Relaxed structures from a DFT study of GeH4 adsorbed on bare Si(100), with buckled dimers (p(2×2))

They can include metastable forms and reference structures, such as a clean host or a free molecule. Learned potentials proposed many of the starting structures, and made any amorphous part.

A slab (GeH20Si56), relaxed in r2SCAN+rVV10 with the first 32 atoms held:
77
Lattice="10.8715 0 0 0 10.8715 0 0 0 26" pbc="T T F"
H 0.814 0.797 5.007
H 6.227 0.815 5
H 1.92 1.904 5.007
H 7.338 1.927 5
H 3.515 3.532 5.007
H 8.969 3.509 5
H 4.622 4.638 5.007
H 10.08 4.62 5
H 6.25 6.233 5.007
H 0.791 6.251 5
H 7.356 7.339 5.007
H 1.903 7.362 5
H 3.533 8.945 5
H 8.951 8.968 5.007
H 4.644 10.056 5
H 10.057 10.074 5.007
Si 0 0 5.929
Si 5.436 0 5.929
Si 2.718 2.718 5.929
Si 8.154 2.718 5.929
Si 0 5.436 5.929
Si 5.436 5.436 5.929
Si 2.718 8.154 5.929
Si 8.154 8.154 5.929
Si 4.077 1.359 7.287
Si 9.513 1.359 7.287
Si 1.359 4.077 7.287
Si 6.795 4.077 7.287
Si 4.077 6.795 7.287
Si 9.513 6.795 7.287
Si 1.359 9.513 7.287
Si 6.795 9.513 7.287
Si 8.141 0.009 8.644
Si 5.48 2.673 8.645
Si 10.824 2.766 8.638
Si 2.709 5.449 8.644
Si 8.165 5.425 8.643
Si 0.046 8.11 8.645
Si 5.391 8.198 8.642
Si 2.728 10.861 8.645
Si 1.334 1.385 9.894
Si 4.098 4.059 9.904
Si 6.775 6.816 9.901
Si 9.532 9.493 9.905
Si 6.814 1.335 10.101
Si 9.492 4.098 10.099
Si 1.384 6.776 10.101
Si 4.058 9.532 10.099
Si 10.87 0.003 11.218
Si 2.716 2.721 11.218
Si 5.443 5.434 11.231
Si 8.156 8.147 11.231
Si 8.161 2.707 11.503
Si 0.011 5.429 11.502
Si 2.722 8.158 11.512
Si 5.432 10.868 11.512
Si 4.046 1.51 12.732
Si 1.21 9.544 12.732
Si 9.68 1.368 12.763
Si 1.351 3.911 12.763
Si 6.65 4.057 12.757
Si 4.23 6.789 12.763
Si 9.533 6.94 12.757
Si 6.802 9.36 12.763
Si 3.41 4.724 13.48
Si 7.486 6.104 13.485
Si 8.866 10.18 13.48
Si 2.055 0.664 13.66
Si 4.978 3.148 14.191
Si 5.917 7.673 14.202
Si 10.442 8.613 14.192
Si 0.412 2.307 14.275
H 2.474 0.249 15.336
H 3.072 8.717 15.307
H 4.881 10.529 15.304
Ge 3.563 10.037 15.86
H 3.452 10.153 17.37

A slab (GeH20Si56), relaxed in r2SCAN+rVV10 with the first 32 atoms held:
77
Lattice="10.8715 0 0 0 10.8715 0 0 0 26" pbc="T T F"
H 0.814 0.797 5.007
H 6.227 0.815 5
H 1.92 1.904 5.007
H 7.338 1.927 5
H 3.515 3.532 5.007
H 8.969 3.509 5
H 4.622 4.638 5.007
H 10.08 4.62 5
H 6.25 6.233 5.007
H 0.791 6.251 5
H 7.356 7.339 5.007
H 1.903 7.362 5
H 3.533 8.945 5
H 8.951 8.968 5.007
H 4.644 10.056 5
H 10.057 10.074 5.007
Si 0 0 5.929
Si 5.436 0 5.929
Si 2.718 2.718 5.929
Si 8.154 2.718 5.929
Si 0 5.436 5.929
Si 5.436 5.436 5.929
Si 2.718 8.154 5.929
Si 8.154 8.154 5.929
Si 4.077 1.359 7.287
Si 9.513 1.359 7.287
Si 1.359 4.077 7.287
Si 6.795 4.077 7.287
Si 4.077 6.795 7.287
Si 9.513 6.795 7.287
Si 1.359 9.513 7.287
Si 6.795 9.513 7.287
Si 8.143 0.011 8.644
Si 5.484 2.67 8.638
Si 10.828 2.763 8.645
Si 2.708 5.446 8.644
Si 8.167 5.427 8.644
Si 0.045 8.109 8.642
Si 5.391 8.198 8.645
Si 2.727 10.859 8.644
Si 1.339 1.378 9.904
Si 4.102 4.052 9.894
Si 6.776 6.816 9.904
Si 9.533 9.492 9.901
Si 6.816 1.338 10.099
Si 9.494 4.102 10.101
Si 1.378 6.776 10.099
Si 4.053 9.531 10.101
Si 10.865 0.002 11.23
Si 2.721 2.716 11.218
Si 5.438 5.433 11.217
Si 8.152 8.161 11.231
Si 5.425 0.007 11.503
Si 8.147 2.729 11.502
Si 0.004 5.44 11.512
Si 2.714 8.15 11.511
Si 1.389 3.926 12.732
Si 4.227 6.763 12.732
Si 9.658 1.378 12.755
Si 4.086 1.526 12.763
Si 6.629 4.07 12.762
Si 9.507 6.948 12.764
Si 6.774 9.367 12.757
Si 1.207 9.52 12.762
Si 2.027 0.713 13.48
Si 7.442 6.128 13.48
Si 8.821 10.203 13.484
Si 3.381 4.772 13.659
Si 0.458 2.287 14.191
Si 5.865 7.695 14.192
Si 10.392 8.636 14.201
Si 5.026 3.13 14.274
H 2.966 5.189 15.336
H 0.56 5.783 15.313
H 2.37 7.594 15.314
Ge 1.88 6.273 15.865
H 1.998 6.154 17.375

A slab (GeH20Si56), relaxed in r2SCAN+rVV10 with the first 32 atoms held:
77
Lattice="10.8715 0 0 0 10.8715 0 0 0 26" pbc="T T F"
H 0.814 0.797 5.007
H 6.227 0.815 5
H 1.92 1.904 5.007
H 7.338 1.927 5
H 3.515 3.532 5.007
H 8.969 3.509 5
H 4.622 4.638 5.007
H 10.08 4.62 5
H 6.25 6.233 5.007
H 0.791 6.251 5
H 7.356 7.339 5.007
H 1.903 7.362 5
H 3.533 8.945 5
H 8.951 8.968 5.007
H 4.644 10.056 5
H 10.057 10.074 5.007
Si 0 0 5.929
Si 5.436 0 5.929
Si 2.718 2.718 5.929
Si 8.154 2.718 5.929
Si 0 5.436 5.929
Si 5.436 5.436 5.929
Si 2.718 8.154 5.929
Si 8.154 8.154 5.929
Si 4.077 1.359 7.287
Si 9.513 1.359 7.287
Si 1.359 4.077 7.287
Si 6.795 4.077 7.287
Si 4.077 6.795 7.287
Si 9.513 6.795 7.287
Si 1.359 9.513 7.287
Si 6.795 9.513 7.287
Si 8.143 0.012 8.644
Si 5.484 2.67 8.638
Si 10.827 2.764 8.645
Si 2.708 5.446 8.644
Si 8.166 5.427 8.644
Si 0.045 8.11 8.642
Si 5.39 8.198 8.645
Si 2.727 10.859 8.644
Si 1.338 1.378 9.904
Si 4.102 4.052 9.894
Si 6.775 6.815 9.904
Si 9.533 9.492 9.901
Si 6.816 1.339 10.098
Si 9.493 4.103 10.101
Si 1.378 6.777 10.098
Si 4.052 9.532 10.101
Si 10.864 0.003 11.231
Si 2.72 2.716 11.217
Si 5.437 5.433 11.218
Si 8.151 8.16 11.23
Si 5.424 0.008 11.502
Si 8.146 2.73 11.502
Si 0.004 5.441 11.511
Si 2.714 8.151 11.511
Si 1.39 3.928 12.73
Si 4.227 6.765 12.732
Si 9.659 1.382 12.757
Si 4.085 1.527 12.762
Si 6.628 4.069 12.763
Si 9.506 6.949 12.763
Si 6.776 9.369 12.755
Si 1.206 9.52 12.763
Si 2.026 0.713 13.48
Si 7.442 6.128 13.479
Si 8.823 10.206 13.483
Si 3.38 4.774 13.658
Si 0.459 2.291 14.192
Si 5.867 7.697 14.19
Si 10.39 8.637 14.201
Si 5.023 3.131 14.275
H 2.954 5.196 15.334
H 0.549 5.792 15.308
H 2.36 7.599 15.305
Ge 1.869 6.281 15.86
H 1.984 6.17 17.371

A slab (GeH20Si56), relaxed in r2SCAN+rVV10 with the first 32 atoms held:
77
Lattice="10.8715 0 0 0 10.8715 0 0 0 26" pbc="T T F"
H 0.814 0.797 5.007
H 6.227 0.815 5
H 1.92 1.904 5.007
H 7.338 1.927 5
H 3.515 3.532 5.007
H 8.969 3.509 5
H 4.622 4.638 5.007
H 10.08 4.62 5
H 6.25 6.233 5.007
H 0.791 6.251 5
H 7.356 7.339 5.007
H 1.903 7.362 5
H 3.533 8.945 5
H 8.951 8.968 5.007
H 4.644 10.056 5
H 10.057 10.074 5.007
Si 0 0 5.929
Si 5.436 0 5.929
Si 2.718 2.718 5.929
Si 8.154 2.718 5.929
Si 0 5.436 5.929
Si 5.436 5.436 5.929
Si 2.718 8.154 5.929
Si 8.154 8.154 5.929
Si 4.077 1.359 7.287
Si 9.513 1.359 7.287
Si 1.359 4.077 7.287
Si 6.795 4.077 7.287
Si 4.077 6.795 7.287
Si 9.513 6.795 7.287
Si 1.359 9.513 7.287
Si 6.795 9.513 7.287
Si 8.143 0.011 8.644
Si 5.484 2.67 8.638
Si 10.827 2.764 8.645
Si 2.708 5.446 8.644
Si 8.167 5.427 8.644
Si 0.045 8.11 8.642
Si 5.391 8.198 8.645
Si 2.727 10.859 8.644
Si 1.338 1.378 9.904
Si 4.102 4.052 9.894
Si 6.776 6.815 9.904
Si 9.532 9.492 9.901
Si 6.816 1.339 10.098
Si 9.494 4.102 10.101
Si 1.378 6.776 10.099
Si 4.052 9.532 10.101
Si 10.864 0.002 11.231
Si 2.72 2.716 11.218
Si 5.438 5.433 11.218
Si 8.151 8.16 11.23
Si 5.425 0.008 11.502
Si 8.147 2.73 11.502
Si 0.004 5.44 11.511
Si 2.715 8.15 11.511
Si 1.391 3.928 12.731
Si 4.229 6.765 12.731
Si 9.658 1.38 12.757
Si 4.085 1.526 12.763
Si 6.629 4.069 12.763
Si 9.506 6.948 12.763
Si 6.776 9.368 12.755
Si 1.206 9.52 12.763
Si 2.026 0.713 13.479
Si 7.442 6.128 13.481
Si 8.822 10.205 13.485
Si 3.382 4.775 13.658
Si 0.459 2.29 14.192
Si 5.867 7.696 14.191
Si 10.39 8.636 14.202
Si 5.024 3.131 14.274
H 2.964 5.196 15.332
H 0.56 5.79 15.3
H 2.371 7.6 15.291
Ge 1.879 6.285 15.852
H 1.995 6.178 17.363

A slab (GeH20Si56), relaxed in r2SCAN+rVV10 with the first 32 atoms held:
77
Lattice="10.8715 0 0 0 10.8715 0 0 0 26" pbc="T T F"
H 0.814 0.797 5.007
H 6.227 0.815 5
H 1.92 1.904 5.007
H 7.338 1.927 5
H 3.515 3.532 5.007
H 8.969 3.509 5
H 4.622 4.638 5.007
H 10.08 4.62 5
H 6.25 6.233 5.007
H 0.791 6.251 5
H 7.356 7.339 5.007
H 1.903 7.362 5
H 3.533 8.945 5
H 8.951 8.968 5.007
H 4.644 10.056 5
H 10.057 10.074 5.007
Si 0 0 5.929
Si 5.436 0 5.929
Si 2.718 2.718 5.929
Si 8.154 2.718 5.929
Si 0 5.436 5.929
Si 5.436 5.436 5.929
Si 2.718 8.154 5.929
Si 8.154 8.154 5.929
Si 4.077 1.359 7.287
Si 9.513 1.359 7.287
Si 1.359 4.077 7.287
Si 6.795 4.077 7.287
Si 4.077 6.795 7.287
Si 9.513 6.795 7.287
Si 1.359 9.513 7.287
Si 6.795 9.513 7.287
Si 8.134 0.02 8.636
Si 5.479 2.675 8.637
Si 10.831 2.754 8.644
Si 2.715 5.439 8.649
Si 8.166 5.433 8.649
Si 0.049 8.105 8.637
Si 5.401 8.195 8.644
Si 2.721 10.86 8.649
Si 1.346 1.387 9.927
Si 4.107 4.048 9.914
Si 6.767 6.809 9.927
Si 9.528 9.497 9.874
Si 6.809 1.345 10.093
Si 9.498 4.096 10.086
Si 1.382 6.772 10.095
Si 4.058 9.527 10.086
Si 8.171 8.175 11.22
Si 10.851 10.854 11.22
Si 2.713 2.727 11.253
Si 5.427 5.441 11.253
Si 5.407 0.02 11.487
Si 8.134 2.747 11.487
Si 0.035 5.397 11.496
Si 2.757 8.12 11.496
Si 9.65 1.407 12.732
Si 9.48 6.858 12.702
Si 6.747 9.375 12.732
Si 1.296 9.546 12.702
Si 4.099 1.532 12.786
Si 1.447 3.968 12.773
Si 6.623 4.056 12.786
Si 4.186 6.707 12.773
Si 2.038 0.747 13.48
Si 7.408 6.116 13.48
Si 8.706 10.319 13.5
Si 10.365 8.661 13.933
Si 3.259 4.896 13.977
Si 0.451 2.301 14.161
Si 5.853 7.704 14.161
Si 4.979 3.175 14.263
H 2.803 5.351 15.326
Ge 10.771 8.248 16.234
H 0.962 7.162 16.362
H 9.484 7.782 16.904
H 0.393 9.525 16.905

A slab (GeH20Si56), relaxed in r2SCAN+rVV10 with the first 32 atoms held:
77
Lattice="10.8715 0 0 0 10.8715 0 0 0 26" pbc="T T F"
H 0.814 0.797 5.007
H 6.227 0.815 5
H 1.92 1.904 5.007
H 7.338 1.927 5
H 3.515 3.532 5.007
H 8.969 3.509 5
H 4.622 4.638 5.007
H 10.08 4.62 5
H 6.25 6.233 5.007
H 0.791 6.251 5
H 7.356 7.339 5.007
H 1.903 7.362 5
H 3.533 8.945 5
H 8.951 8.968 5.007
H 4.644 10.056 5
H 10.057 10.074 5.007
Si 0 0 5.929
Si 5.436 0 5.929
Si 2.718 2.718 5.929
Si 8.154 2.718 5.929
Si 0 5.436 5.929
Si 5.436 5.436 5.929
Si 2.718 8.154 5.929
Si 8.154 8.154 5.929
Si 4.077 1.359 7.287
Si 9.513 1.359 7.287
Si 1.359 4.077 7.287
Si 6.795 4.077 7.287
Si 4.077 6.795 7.287
Si 9.513 6.795 7.287
Si 1.359 9.513 7.287
Si 6.795 9.513 7.287
Si 5.481 2.677 8.638
Si 10.831 2.76 8.643
Si 2.708 5.45 8.638
Si 8.17 5.422 8.644
Si 0.033 8.112 8.641
Si 5.394 8.2 8.641
Si 2.726 10.867 8.645
Si 8.145 10.87 8.654
Si 1.329 1.373 9.913
Si 4.092 4.056 9.899
Si 6.789 6.823 9.898
Si 9.532 9.476 9.935
Si 6.815 1.345 10.088
Si 9.495 4.091 10.1
Si 1.374 6.779 10.078
Si 4.062 9.541 10.092
Si 10.855 0.015 11.242
Si 2.715 2.723 11.233
Si 5.446 5.441 11.201
Si 8.126 8.143 11.272
Si 5.433 0.021 11.498
Si 8.175 2.691 11.503
Si 0.015 5.435 11.492
Si 2.685 8.183 11.473
Si 6.659 4.065 12.713
Si 4.146 6.768 12.686
Si 6.885 9.488 12.742
Si 9.63 1.29 12.768
Si 4.076 1.52 12.759
Si 1.343 3.925 12.767
Si 9.582 6.952 12.783
Si 1.206 9.529 12.763
Si 2.007 0.714 13.48
Si 3.405 4.712 13.491
Si 7.603 6.034 13.489
Si 5.936 7.678 13.913
Si 8.701 10.353 13.97
Si 0.418 2.262 14.179
Si 5.008 3.179 14.195
Si 10.426 8.637 14.221
H 8.24 10.79 15.321
Ge 5.399 8.011 16.201
H 4.307 9.075 16.29
H 4.871 6.708 16.792
H 6.616 8.475 16.991

A slab (GeH20Si56), relaxed in r2SCAN+rVV10 with the first 32 atoms held:
77
Lattice="10.8715 0 0 0 10.8715 0 0 0 26" pbc="T T F"
H 0.814 0.797 5.007
H 6.227 0.815 5
H 1.92 1.904 5.007
H 7.338 1.927 5
H 3.515 3.532 5.007
H 8.969 3.509 5
H 4.622 4.638 5.007
H 10.08 4.62 5
H 6.25 6.233 5.007
H 0.791 6.251 5
H 7.356 7.339 5.007
H 1.903 7.362 5
H 3.533 8.945 5
H 8.951 8.968 5.007
H 4.644 10.056 5
H 10.057 10.074 5.007
Si 0 0 5.929
Si 5.436 0 5.929
Si 2.718 2.718 5.929
Si 8.154 2.718 5.929
Si 0 5.436 5.929
Si 5.436 5.436 5.929
Si 2.718 8.154 5.929
Si 8.154 8.154 5.929
Si 4.077 1.359 7.287
Si 9.513 1.359 7.287
Si 1.359 4.077 7.287
Si 6.795 4.077 7.287
Si 4.077 6.795 7.287
Si 9.513 6.795 7.287
Si 1.359 9.513 7.287
Si 6.795 9.513 7.287
Si 8.134 0.021 8.637
Si 5.478 2.676 8.636
Si 10.832 2.752 8.646
Si 2.713 5.441 8.648
Si 8.167 5.433 8.648
Si 0.048 8.107 8.637
Si 5.402 8.194 8.646
Si 2.72 10.858 8.649
Si 1.342 1.38 9.93
Si 4.104 4.048 9.911
Si 6.773 6.809 9.929
Si 9.527 9.497 9.876
Si 6.807 1.347 10.093
Si 9.499 4.098 10.085
Si 1.38 6.775 10.095
Si 4.056 9.527 10.085
Si 2.712 2.726 11.249
Si 5.427 5.44 11.248
Si 8.175 8.175 11.227
Si 10.848 10.848 11.229
Si 5.403 0.023 11.485
Si 8.132 2.752 11.485
Si 0.033 5.401 11.496
Si 2.754 8.122 11.496
Si 9.646 1.413 12.732
Si 9.481 6.856 12.717
Si 6.745 9.382 12.73
Si 1.3 9.546 12.717
Si 4.096 1.536 12.784
Si 1.448 3.97 12.765
Si 6.62 4.059 12.783
Si 4.187 6.708 12.764
Si 2.035 0.753 13.479
Si 7.404 6.12 13.48
Si 8.694 10.335 13.509
Si 10.353 8.674 13.929
Si 3.259 4.898 13.971
Si 0.448 2.307 14.155
Si 5.85 7.707 14.154
Si 4.979 3.177 14.263
H 10.579 8.444 15.382
H 1.466 6.723 15.959
Ge 2.529 5.628 16.11
H 1.912 4.476 16.898
H 3.689 6.204 16.918
